Relaxed surfaces of Ti3Si4AlGe (Cmc21)

Miller indices refer to the conventional cell with roughly a = 3.6 Å, b = 13.6 Å, c = 10.8 Å. A slab's termination, or an adsorbate's site, needn't be the most stable one. Unless it was free, the lattice is the bulk crystal's, which may come from another functional.

A (010) slab with H added as an adsorbate (8 Al, 8 Ge, 1 H, 32 Si and 24 Ti atoms), relaxed in r2SCAN with the first 36 atoms held:
73
Lattice="7.1766 0 0 0 10.8315 0 0 0 26.2892" pbc="T T F"
Ti 0 9.916 6.349
Ti 3.588 9.916 6.349
Ti 0 2.708 6.365
Ti 3.588 2.708 6.365
Ti 0 6.342 6.359
Ti 3.588 6.342 6.359
Si 1.794 8.128 6.394
Si 5.382 8.128 6.394
Si 1.794 0.909 6.519
Si 5.382 0.909 6.519
Si 1.794 4.514 6.533
Si 5.382 4.514 6.533
Si 1.794 6.342 8.249
Si 5.382 6.342 8.249
Si 1.794 9.918 8.228
Si 5.382 9.918 8.228
Si 1.794 2.702 8.287
Si 5.382 2.702 8.287
Ti 0 8.12 8.745
Ti 3.588 8.12 8.745
Ti 0 0.877 8.804
Ti 3.588 0.877 8.804
Ti 0 4.553 8.778
Ti 3.588 4.553 8.778
Al 0 2.686 10.835
Al 3.588 2.686 10.835
Si 0 6.331 10.838
Si 3.588 6.331 10.838
Si 1.794 0.915 10.881
Si 5.382 0.915 10.881
Ge 1.794 4.53 10.866
Ge 5.382 4.53 10.866
Al 1.794 8.102 10.884
Al 5.382 8.102 10.884
Ge 0 9.946 10.853
Ge 3.588 9.946 10.853
Ti 1.796 2.706 12.935
Ti 5.38 2.706 12.935
Ti 1.795 6.301 12.899
Ti 5.382 6.301 12.899
Ti 1.795 9.961 12.916
Ti 5.381 9.961 12.916
Si 0 8.123 13.419
Si 3.588 8.119 13.395
Si 0 0.941 13.459
Si 3.588 0.935 13.477
Si 0 4.481 13.482
Si 3.588 4.492 13.498
Si 0 6.321 15.045
Si 0 9.93 15.046
Si 3.588 6.358 15.065
Si 3.588 9.889 15.051
Si 0 2.697 15.161
Si 3.588 2.701 15.165
Ti 1.801 0.859 15.541
Ti 5.376 0.859 15.541
Ti 1.798 4.537 15.559
Ti 5.379 4.537 15.559
Ti 1.738 8.132 15.607
Ti 5.439 8.132 15.607
Si 1.791 6.269 17.43
Si 5.386 6.269 17.43
Al 3.588 8.124 17.541
Si 3.588 0.847 17.598
Si 0 0.915 17.567
Al 1.842 2.706 17.646
Al 5.334 2.706 17.646
Ge 1.763 10.026 17.694
Ge 5.414 10.026 17.694
Ge 0 4.607 17.873
Ge 3.588 4.769 18.133
Al 0 7.993 18.09
H 0 8.067 19.674

A (010) slab with H added as an adsorbate (8 Al, 8 Ge, 1 H, 32 Si and 24 Ti atoms), relaxed in r2SCAN with the first 36 atoms held:
73
Lattice="7.1766 0 0 0 10.8315 0 0 0 26.2892" pbc="T T F"
Ge 0 4.687 5.804
Ge 3.588 4.687 5.804
Ge 1.794 10.016 5.915
Ge 5.382 10.016 5.915
Al 1.794 2.707 6.134
Al 5.382 2.707 6.134
Si 0 0.895 6.215
Si 3.588 0.895 6.215
Al 0 8.141 6.174
Al 3.588 8.141 6.174
Si 1.794 6.329 6.313
Si 5.382 6.329 6.313
Ti 1.794 0.841 8.203
Ti 5.382 0.841 8.203
Ti 1.794 4.549 8.197
Ti 5.382 4.549 8.197
Ti 1.794 8.128 8.267
Ti 5.382 8.128 8.267
Si 0 2.698 8.607
Si 3.588 2.698 8.607
Si 0 6.342 8.729
Si 3.588 6.342 8.729
Si 0 9.9 8.72
Si 3.588 9.9 8.72
Si 0 0.932 10.292
Si 3.588 0.932 10.292
Si 0 4.487 10.289
Si 3.588 4.487 10.289
Si 0 8.121 10.384
Si 3.588 8.121 10.384
Ti 1.794 2.698 10.856
Ti 5.382 2.698 10.856
Ti 1.794 6.293 10.884
Ti 5.382 6.293 10.884
Ti 1.794 9.967 10.862
Ti 5.382 9.967 10.862
Si 1.798 0.922 12.893
Si 5.379 0.922 12.893
Al 0 2.684 12.941
Al 3.588 2.693 12.939
Ge 1.791 4.525 12.906
Ge 5.386 4.525 12.906
Si 0 6.317 12.948
Al 1.791 8.1 12.908
Al 5.385 8.1 12.908
Ge 3.588 9.949 12.935
Ge 0 9.959 12.939
Si 3.588 6.315 12.951
Ti 0 0.882 14.984
Ti 3.588 0.881 14.952
Ti 0 4.542 15.002
Ti 3.588 4.555 15.007
Ti 0 8.122 15.04
Ti 3.588 8.104 15.043
Si 1.796 2.709 15.488
Si 5.381 2.709 15.488
Si 1.789 6.337 15.538
Si 5.388 6.337 15.538
Si 1.797 9.909 15.552
Si 5.38 9.909 15.552
Si 1.86 0.91 17.175
Si 5.316 0.91 17.175
Si 1.779 4.501 17.241
Si 5.398 4.501 17.241
Ti 3.588 2.705 17.429
Ti 0 6.346 17.431
Ti 3.588 6.349 17.418
Si 1.78 8.147 17.382
Si 5.397 8.147 17.382
Ti 3.588 9.923 17.448
Ti 0 2.622 17.492
Ti 0 9.997 17.501
H 0 0.906 18.439

A (010) slab (8 Al, 8 Ge, 32 Si and 24 Ti atoms), relaxed in r2SCAN with the first 36 atoms held:
72
Lattice="7.1766 0 0 0 10.8315 0 0 0 26.2892" pbc="T T F"
Ti 0 9.916 6.349
Ti 3.588 9.916 6.349
Ti 0 2.708 6.365
Ti 3.588 2.708 6.365
Ti 0 6.342 6.359
Ti 3.588 6.342 6.359
Si 1.794 8.128 6.394
Si 5.382 8.128 6.394
Si 1.794 0.909 6.519
Si 5.382 0.909 6.519
Si 1.794 4.514 6.533
Si 5.382 4.514 6.533
Si 1.794 6.342 8.249
Si 5.382 6.342 8.249
Si 1.794 9.918 8.228
Si 5.382 9.918 8.228
Si 1.794 2.702 8.287
Si 5.382 2.702 8.287
Ti 0 8.12 8.745
Ti 3.588 8.12 8.745
Ti 0 0.877 8.804
Ti 3.588 0.877 8.804
Ti 0 4.553 8.778
Ti 3.588 4.553 8.778
Al 0 2.686 10.835
Al 3.588 2.686 10.835
Si 0 6.331 10.838
Si 3.588 6.331 10.838
Si 1.794 0.915 10.881
Si 5.382 0.915 10.881
Ge 1.794 4.53 10.866
Ge 5.382 4.53 10.866
Al 1.794 8.102 10.884
Al 5.382 8.102 10.884
Ge 0 9.946 10.853
Ge 3.588 9.946 10.853
Ti 1.794 2.706 12.941
Ti 5.383 2.706 12.941
Ti 1.794 6.29 12.893
Ti 5.382 6.29 12.893
Ti 1.794 9.969 12.911
Ti 5.382 9.969 12.911
Si 0 8.119 13.388
Si 3.588 8.118 13.389
Si 0 0.943 13.484
Si 3.588 0.944 13.483
Si 0 4.479 13.506
Si 3.588 4.481 13.507
Si 0 9.904 15.048
Si 3.588 9.901 15.047
Si 0 6.343 15.05
Si 3.588 6.345 15.056
Si 0 2.695 15.189
Si 3.588 2.696 15.187
Ti 1.791 8.131 15.511
Ti 5.386 8.131 15.511
Ti 1.796 0.839 15.574
Ti 5.381 0.839 15.574
Ti 1.794 4.55 15.592
Ti 5.382 4.55 15.592
Si 1.796 6.329 17.464
Si 5.381 6.329 17.464
Si 0 0.9 17.556
Si 3.588 0.887 17.564
Al 1.804 2.703 17.649
Al 5.372 2.703 17.649
Al 0 8.131 17.608
Al 3.588 8.146 17.585
Ge 1.789 10.009 17.848
Ge 5.388 10.009 17.848
Ge 0 4.672 17.965
Ge 3.588 4.693 18.005

A (133) slab (8 Al, 8 Ge, 32 Si and 24 Ti atoms), relaxed in r2SCAN with the first 36 atoms held:
72
Lattice="8.6765 0 0 -1.9986 13.7335 0 0 0 21.7556" pbc="T T F"
Si 6.009 3.487 9.634
Ti 5.403 8.004 9.647
Si -0.515 8.119 9.602
Si 1.713 12.652 9.57
Ti 3.182 3.461 9.679
Ti -1.064 12.64 9.675
Ti 5.272 0.984 9.843
Ge 8.012 1.074 9.761
Al 0.424 3.405 9.77
Si 1.573 5.65 9.772
Ge 2.663 7.946 9.755
Al 3.801 10.253 9.793
Si 4.878 12.533 9.75
Si 4.737 5.504 9.931
Ti 7.515 5.603 9.893
Si 6.892 10.142 9.906
Ti 1.043 10.179 9.87
Si 2.514 0.969 9.966
Si 5.936 6.389 11.822
Si -0.513 10.922 11.789
Ti 0.956 1.731 11.898
Si 3.783 1.757 11.854
Ti 3.178 6.273 11.867
Ti 5.386 10.91 11.895
Al 6.874 1.675 11.989
Si 8.023 3.92 11.991
Ge 0.438 6.216 11.974
Al 1.575 8.523 12.013
Si 2.652 10.803 11.97
Ge 3.787 13.077 11.981
Ti 5.289 3.873 12.113
Ti -1.183 8.449 12.089
Si 4.666 8.412 12.126
Ti 1.047 12.987 12.063
Si 2.511 3.774 12.15
Si -1.711 12.972 12.186
Si 5.971 0.607 7.24
Si 1.832 9.788 7.34
Ge 1.621 2.759 7.37
Si -0.352 5.157 7.354
Ge 4.929 9.666 7.385
Al 2.649 5.116 7.47
Si 7.076 7.208 7.544
Si 3.792 7.4 7.49
Si 0.536 11.805 7.538
Al 6.002 12.038 7.485
Si 0.453 0.619 7.564
Ti 3.244 0.62 7.602
Si 4.805 2.689 7.574
Ti 5.546 5.205 7.612
Ti -0.912 9.71 7.597
Ti 7.465 2.706 7.702
Ti 3.218 11.94 7.718
Ti 1.028 7.358 7.789
Ti 0.982 4.512 13.97
Ti 3.202 9.19 14.034
Ti 5.46 13.703 14.05
Ti 5.116 6.701 14.144
Ti -1.248 11.267 14.148
Si 1.47 0.089 14.217
Ti 2.935 2.186 14.165
Si 3.602 4.688 14.214
Si 0.353 9.14 14.226
Si 5.878 9.199 14.19
Si 5.732 2.198 14.279
Ge 6.904 4.456 14.328
Al -0.619 6.818 14.342
Ge 1.566 11.283 14.266
Al 2.657 13.65 14.299
Si 0.167 2.107 14.415
Si 2.348 6.738 14.417
Si 4.73 11.275 14.511

A (133) slab (8 Al, 8 Ge, 32 Si and 24 Ti atoms), relaxed in r2SCAN with the first 36 atoms held:
72
Lattice="8.6765 0 0 -1.9986 13.7335 0 0 0 21.7556" pbc="T T F"
Si 5.971 0.607 5.99
Ge 1.621 2.759 6.12
Si -0.352 5.157 6.104
Ge 4.929 9.666 6.135
Si 1.832 9.788 6.09
Al 2.649 5.116 6.22
Si 3.792 7.4 6.24
Al 6.002 12.038 6.235
Si 0.453 0.619 6.314
Si 4.805 2.689 6.324
Si 7.076 7.208 6.294
Ti -0.912 9.71 6.347
Si 0.536 11.805 6.288
Ti 3.244 0.62 6.352
Ti 5.546 5.205 6.362
Ti 7.465 2.706 6.452
Ti 1.028 7.358 6.539
Ti 3.218 11.94 6.468
Si 1.713 12.652 8.32
Ti 3.182 3.461 8.429
Si 6.009 3.487 8.384
Ti 5.403 8.004 8.397
Si -0.515 8.119 8.352
Ti -1.064 12.64 8.425
Ge 8.012 1.074 8.511
Al 0.424 3.405 8.52
Si 1.573 5.65 8.522
Ge 2.663 7.946 8.505
Al 3.801 10.253 8.543
Si 4.878 12.533 8.5
Ti 5.272 0.984 8.593
Ti 7.515 5.603 8.643
Ti 1.043 10.179 8.62
Si 2.514 0.969 8.716
Si 4.737 5.504 8.681
Si 6.892 10.142 8.656
Si 3.863 1.703 10.619
Ti 3.179 6.228 10.645
Si 5.978 6.338 10.583
Si -0.451 10.862 10.56
Ti 0.959 1.68 10.681
Ti 5.405 10.864 10.676
Al 6.823 1.646 10.849
Si 7.954 3.903 10.831
Ge 0.402 6.169 10.767
Ti 7.436 8.418 10.829
Si 2.629 10.762 10.786
Ti 1.028 12.963 10.823
Ge 3.781 13.025 10.785
Si 2.554 3.74 10.854
Ti 5.268 3.871 10.869
Si 4.712 8.385 10.868
Al 1.494 8.487 10.875
Si -1.686 12.945 10.904
Ti 0.997 4.47 12.712
Ti 3.221 9.151 12.792
Ti 5.477 13.654 12.813
Ti 2.929 2.158 12.895
Ti 5.115 6.67 12.89
Ti -1.267 11.249 12.891
Si 1.481 0.052 12.963
Si 3.612 4.644 12.965
Si 5.904 9.156 12.957
Si 5.672 2.206 13.103
Al -0.63 6.798 13.138
Si 0.273 9.125 13.068
Ge 1.559 11.242 13.078
Al 2.647 13.621 13.091
Si 0.176 2.065 13.188
Ge 6.873 4.434 13.156
Si 2.365 6.691 13.18
Si 4.739 11.224 13.284

A (133) slab (8 Al, 8 Ge, 32 Si and 24 Ti atoms), relaxed in r2SCAN with the first 36 atoms held:
72
Lattice="8.6765 0 0 -1.9986 13.7335 0 0 0 21.7556" pbc="T T F"
Si 4.73 11.275 5.995
Si 0.167 2.107 6.091
Si 2.348 6.738 6.089
Si 5.732 2.198 6.227
Ge 6.904 4.456 6.177
Al -0.619 6.818 6.164
Ge 1.566 11.283 6.239
Al 2.657 13.65 6.206
Si 1.47 0.089 6.289
Ti 2.935 2.186 6.341
Si 3.602 4.688 6.292
Si 0.353 9.14 6.279
Si 5.878 9.199 6.316
Ti 5.116 6.701 6.362
Ti -1.248 11.267 6.358
Ti 0.982 4.512 6.535
Ti 3.202 9.19 6.471
Ti 5.46 13.703 6.456
Si -1.711 12.972 8.32
Si 2.511 3.774 8.355
Ti 5.289 3.873 8.393
Ti -1.183 8.449 8.416
Si 4.666 8.412 8.38
Ti 1.047 12.987 8.443
Al 6.874 1.675 8.516
Si 8.023 3.92 8.514
Ge 0.438 6.216 8.531
Al 1.575 8.523 8.492
Si 2.652 10.803 8.536
Ge 3.787 13.077 8.525
Ti 0.956 1.731 8.607
Ti 3.178 6.273 8.639
Ti 5.386 10.91 8.611
Si 3.783 1.757 8.651
Si 5.936 6.389 8.683
Si -0.513 10.922 8.716
Si 2.458 1.032 10.557
Si 4.7 5.548 10.579
Ti 7.513 5.65 10.646
Si 6.803 10.2 10.629
Ti 5.259 1.024 10.689
Ti 1.039 10.228 10.668
Ge 8.023 1.118 10.772
Ti 3.239 3.492 10.833
Si 1.609 5.698 10.775
Ge 2.728 7.972 10.819
Al 3.861 10.28 10.833
Si 4.883 12.579 10.803
Al 0.516 3.436 10.873
Si 5.969 3.511 10.866
Ti 5.431 8.011 10.858
Si -0.552 8.154 10.854
Ti -1.045 12.661 10.853
Si 1.687 12.678 10.899
Ti 1.016 7.397 12.706
Ti 7.452 2.74 12.812
Ti 3.2 11.989 12.797
Ti 3.261 0.641 12.896
Ti 5.548 5.232 12.889
Ti -0.904 9.735 12.892
Si 0.452 0.654 12.969
Si 4.79 2.723 12.951
Si 7.07 7.247 12.958
Si 0.532 11.839 12.966
Al 2.649 5.137 13.077
Si 3.826 7.413 13.075
Al 6.003 12.062 13.057
Ge 1.669 2.769 13.247
Si -0.363 5.198 13.171
Ge 4.982 9.652 13.206
Si 1.83 9.827 13.185
Si 5.965 0.649 13.284

A (133) slab with H added as an adsorbate (8 Al, 8 Ge, 1 H, 32 Si and 24 Ti atoms), relaxed in r2SCAN with the first 36 atoms held:
73
Lattice="8.6765 0 0 -1.9986 13.7335 0 0 0 21.7556" pbc="T T F"
Si 5.971 0.607 5.99
Ge 1.621 2.759 6.12
Si -0.352 5.157 6.104
Ge 4.929 9.666 6.135
Si 1.832 9.788 6.09
Al 2.649 5.116 6.22
Si 3.792 7.4 6.24
Al 6.002 12.038 6.235
Si 0.453 0.619 6.314
Si 4.805 2.689 6.324
Si 7.076 7.208 6.294
Ti -0.912 9.71 6.347
Si 0.536 11.805 6.288
Ti 3.244 0.62 6.352
Ti 5.546 5.205 6.362
Ti 7.465 2.706 6.452
Ti 1.028 7.358 6.539
Ti 3.218 11.94 6.468
Si 1.713 12.652 8.32
Ti 3.182 3.461 8.429
Si 6.009 3.487 8.384
Ti 5.403 8.004 8.397
Si -0.515 8.119 8.352
Ti -1.064 12.64 8.425
Ge 8.012 1.074 8.511
Al 0.424 3.405 8.52
Si 1.573 5.65 8.522
Ge 2.663 7.946 8.505
Al 3.801 10.253 8.543
Si 4.878 12.533 8.5
Ti 5.272 0.984 8.593
Ti 7.515 5.603 8.643
Ti 1.043 10.179 8.62
Si 2.514 0.969 8.716
Si 4.737 5.504 8.681
Si 6.892 10.142 8.656
Si 3.855 1.708 10.614
Si 5.98 6.334 10.607
Si -0.449 10.862 10.567
Ti 0.965 1.676 10.676
Ti 3.185 6.231 10.653
Ti 5.398 10.866 10.669
Al 6.829 1.637 10.834
Si 7.965 3.898 10.814
Ge 0.406 6.169 10.758
Ti 7.437 8.42 10.839
Si 2.616 10.767 10.787
Ti 1.029 12.965 10.823
Ge 3.772 13.026 10.783
Si 2.551 3.745 10.853
Ti 5.272 3.865 10.873
Si 4.702 8.386 10.852
Al 1.495 8.486 10.852
Si -1.684 12.943 10.905
Ti 0.996 4.487 12.722
Ti 3.21 9.152 12.775
Ti 5.479 13.657 12.804
Ti 2.944 2.154 12.899
Si 5.841 9.212 12.899
Ti -1.281 11.251 12.9
Si 1.493 0.045 12.973
Si 3.614 4.661 12.953
Ti 5.189 6.686 12.968
Si 0.297 9.11 13.03
Si 5.68 2.162 13.09
Ge 6.91 4.353 13.103
Ge 1.537 11.246 13.107
Al 2.642 13.597 13.106
Si 0.204 2.062 13.186
Si 2.395 6.699 13.21
Al -0.618 6.797 13.189
Si 4.7 11.259 13.275
H 6.627 7.045 14.147

A (133) slab with H added as an adsorbate (8 Al, 8 Ge, 1 H, 32 Si and 24 Ti atoms), relaxed in r2SCAN with the first 36 atoms held:
73
Lattice="8.6765 0 0 -1.9986 13.7335 0 0 0 21.7556" pbc="T T F"
Si 4.73 11.275 5.995
Si 0.167 2.107 6.091
Si 2.348 6.738 6.089
Si 5.732 2.198 6.227
Ge 6.904 4.456 6.177
Al -0.619 6.818 6.164
Ge 1.566 11.283 6.239
Al 2.657 13.65 6.206
Si 1.47 0.089 6.289
Ti 2.935 2.186 6.341
Si 3.602 4.688 6.292
Si 0.353 9.14 6.279
Si 5.878 9.199 6.316
Ti 5.116 6.701 6.362
Ti -1.248 11.267 6.358
Ti 0.982 4.512 6.535
Ti 3.202 9.19 6.471
Ti 5.46 13.703 6.456
Si -1.711 12.972 8.32
Si 2.511 3.774 8.355
Ti 5.289 3.873 8.393
Ti -1.183 8.449 8.416
Si 4.666 8.412 8.38
Ti 1.047 12.987 8.443
Al 6.874 1.675 8.516
Si 8.023 3.92 8.514
Ge 0.438 6.216 8.531
Al 1.575 8.523 8.492
Si 2.652 10.803 8.536
Ge 3.787 13.077 8.525
Ti 0.956 1.731 8.607
Ti 3.178 6.273 8.639
Ti 5.386 10.91 8.611
Si 3.783 1.757 8.651
Si 5.936 6.389 8.683
Si -0.513 10.922 8.716
Si 2.456 1.033 10.563
Si 4.699 5.552 10.601
Si 6.809 10.197 10.626
Ti 5.265 1.023 10.682
Ti 7.509 5.647 10.655
Ti 1.035 10.232 10.663
Ge 8.032 1.115 10.774
Ti 3.236 3.49 10.837
Si 1.609 5.697 10.768
Ge 2.714 7.979 10.796
Al 3.857 10.289 10.825
Si 4.891 12.581 10.798
Al 0.517 3.437 10.854
Si 5.975 3.51 10.856
Ti 5.426 8.016 10.859
Si -0.55 8.151 10.854
Ti -1.046 12.661 10.852
Si 1.685 12.681 10.901
Ti 1.019 7.384 12.712
Ti 7.461 2.746 12.799
Ti 3.198 11.991 12.791
Ti 3.272 0.641 12.906
Si 4.841 2.678 12.903
Si 7.071 7.234 12.946
Ti -0.917 9.741 12.897
Si 0.473 0.655 12.984
Ti 5.473 5.221 12.968
Si 3.782 7.505 13.016
Si 0.523 11.844 12.973
Al 2.658 5.15 13.129
Al 6.003 12.087 13.066
Ge 1.657 2.789 13.206
Si -0.387 5.195 13.2
Ge 4.98 9.696 13.203
Si 1.809 9.83 13.182
Si 6.002 0.623 13.276
H 4.046 4.826 14.133

A (133) slab with H added as an adsorbate (8 Al, 8 Ge, 1 H, 32 Si and 24 Ti atoms), relaxed in r2SCAN with the first 36 atoms held:
73
Lattice="8.6765 0 0 -1.9986 13.7335 0 0 0 21.7556" pbc="T T F"
Si 5.971 0.607 5.99
Ge 1.621 2.759 6.12
Si -0.352 5.157 6.104
Ge 4.929 9.666 6.135
Si 1.832 9.788 6.09
Al 2.649 5.116 6.22
Si 3.792 7.4 6.24
Al 6.002 12.038 6.235
Si 0.453 0.619 6.314
Si 4.805 2.689 6.324
Si 7.076 7.208 6.294
Ti -0.912 9.71 6.347
Si 0.536 11.805 6.288
Ti 3.244 0.62 6.352
Ti 5.546 5.205 6.362
Ti 7.465 2.706 6.452
Ti 1.028 7.358 6.539
Ti 3.218 11.94 6.468
Si 1.713 12.652 8.32
Ti 3.182 3.461 8.429
Si 6.009 3.487 8.384
Ti 5.403 8.004 8.397
Si -0.515 8.119 8.352
Ti -1.064 12.64 8.425
Ge 8.012 1.074 8.511
Al 0.424 3.405 8.52
Si 1.573 5.65 8.522
Ge 2.663 7.946 8.505
Al 3.801 10.253 8.543
Si 4.878 12.533 8.5
Ti 5.272 0.984 8.593
Ti 7.515 5.603 8.643
Ti 1.043 10.179 8.62
Si 2.514 0.969 8.716
Si 4.737 5.504 8.681
Si 6.892 10.142 8.656
Si -0.465 10.888 10.541
Si 3.859 1.705 10.62
Ti 3.193 6.229 10.639
Si 5.987 6.337 10.582
Ti 0.962 1.687 10.679
Ti 5.409 10.858 10.69
Al 6.826 1.647 10.843
Si 7.954 3.907 10.838
Ge 0.411 6.166 10.762
Ti -1.217 8.42 10.833
Si 2.612 10.763 10.821
Ti 1.03 12.969 10.83
Ge 3.775 13.025 10.803
Si 2.557 3.745 10.855
Ti 5.274 3.874 10.872
Si 4.744 8.383 10.879
Al 1.537 8.453 10.862
Si -1.687 12.963 10.897
Ti 1 4.489 12.718
Ti 3.241 9.149 12.789
Ti 5.481 13.666 12.817
Ti 2.936 2.169 12.899
Ti 5.135 6.678 12.891
Ti -1.29 11.298 12.865
Si 1.5 0.061 12.978
Si 3.624 4.652 12.972
Si 0.244 9.197 12.954
Si 5.926 9.165 12.988
Si 5.68 2.197 13.1
Al -0.716 6.79 13.095
Al 2.627 13.636 13.117
Si 0.199 2.071 13.193
Ge 6.869 4.415 13.165
Si 2.4 6.699 13.164
Ge 1.582 11.269 13.174
Si 4.747 11.233 13.288
H -0.048 8.246 14.183
